Relaxed structures: P6/mmm YGa2(11-20) on Fd-3m C(110)

3 cells of YGa2(11-20) on 10 of C(110), with [1-101] along [3-32]; the film is strained by +0.7% and +0.0% in the plane and −0.1% along its normal. The learned potential PET-MAD placed the film on the substrate, for up to three pairs of terminations. DFT then relaxed up to 6 Å on each side of the interface, with the rest of the substrate held and the rest of the film rigid, and the same atoms of each slab alone.

The strained slab of P6/mmm YGa2(11-20) alone (36 Ga and 18 Y atoms), relaxed in r2SCAN+rVV10:
54
Lattice="-7.5494 3.5588 0 -2.5165 -10.6764 0 0 0 24" pbc="T T F"
Ga -7.853 -7.091 6.581
Ga -9.345 -5.05 6.583
Ga -4.497 -4.718 6.581
Ga -5.989 -2.677 6.583
Ga -1.142 -2.346 6.581
Ga -2.634 -0.305 6.583
Y -4.824 -7.849 6.819
Y -1.469 -5.476 6.819
Y -5.663 0.455 6.819
Ga -7.228 -8.035 8.832
Ga -2.42 -7.664 8.833
Ga -3.873 -5.663 8.832
Ga -6.614 -1.733 8.833
Ga -8.067 0.269 8.832
Ga -3.259 0.64 8.833
Y -6.921 -4.884 8.88
Y -3.565 -2.512 8.88
Y -0.21 -0.139 8.88
Y -4.824 -7.849 10.968
Ga -7.878 -7.042 10.953
Y -1.468 -5.476 10.968
Ga -9.319 -5.098 10.953
Ga -4.523 -4.67 10.953
Ga -5.963 -2.725 10.953
Ga -1.168 -2.297 10.953
Ga -2.608 -0.352 10.953
Y -5.662 0.455 10.968
Ga -7.198 -8.041 13.047
Ga -2.446 -7.652 13.046
Ga -3.843 -5.669 13.047
Ga -6.64 -1.72 13.046
Ga -8.037 0.263 13.047
Ga -3.285 0.652 13.046
Y -6.921 -4.884 13.065
Y -3.566 -2.511 13.065
Y -0.21 -0.139 13.065
Y -4.825 -7.85 15.162
Ga -7.882 -7.087 15.176
Y -1.469 -5.478 15.162
Ga -9.319 -5.057 15.171
Ga -4.527 -4.715 15.176
Ga -5.963 -2.685 15.171
Ga -1.172 -2.342 15.176
Ga -2.608 -0.312 15.171
Y -5.663 0.454 15.162
Y -6.918 -4.884 17.137
Y -3.562 -2.511 17.137
Y -0.207 -0.139 17.137
Ga -7.234 -7.996 17.434
Ga -2.404 -7.699 17.43
Ga -3.879 -5.624 17.434
Ga -6.598 -1.767 17.43
Ga -8.073 0.308 17.434
Ga -3.242 0.605 17.43
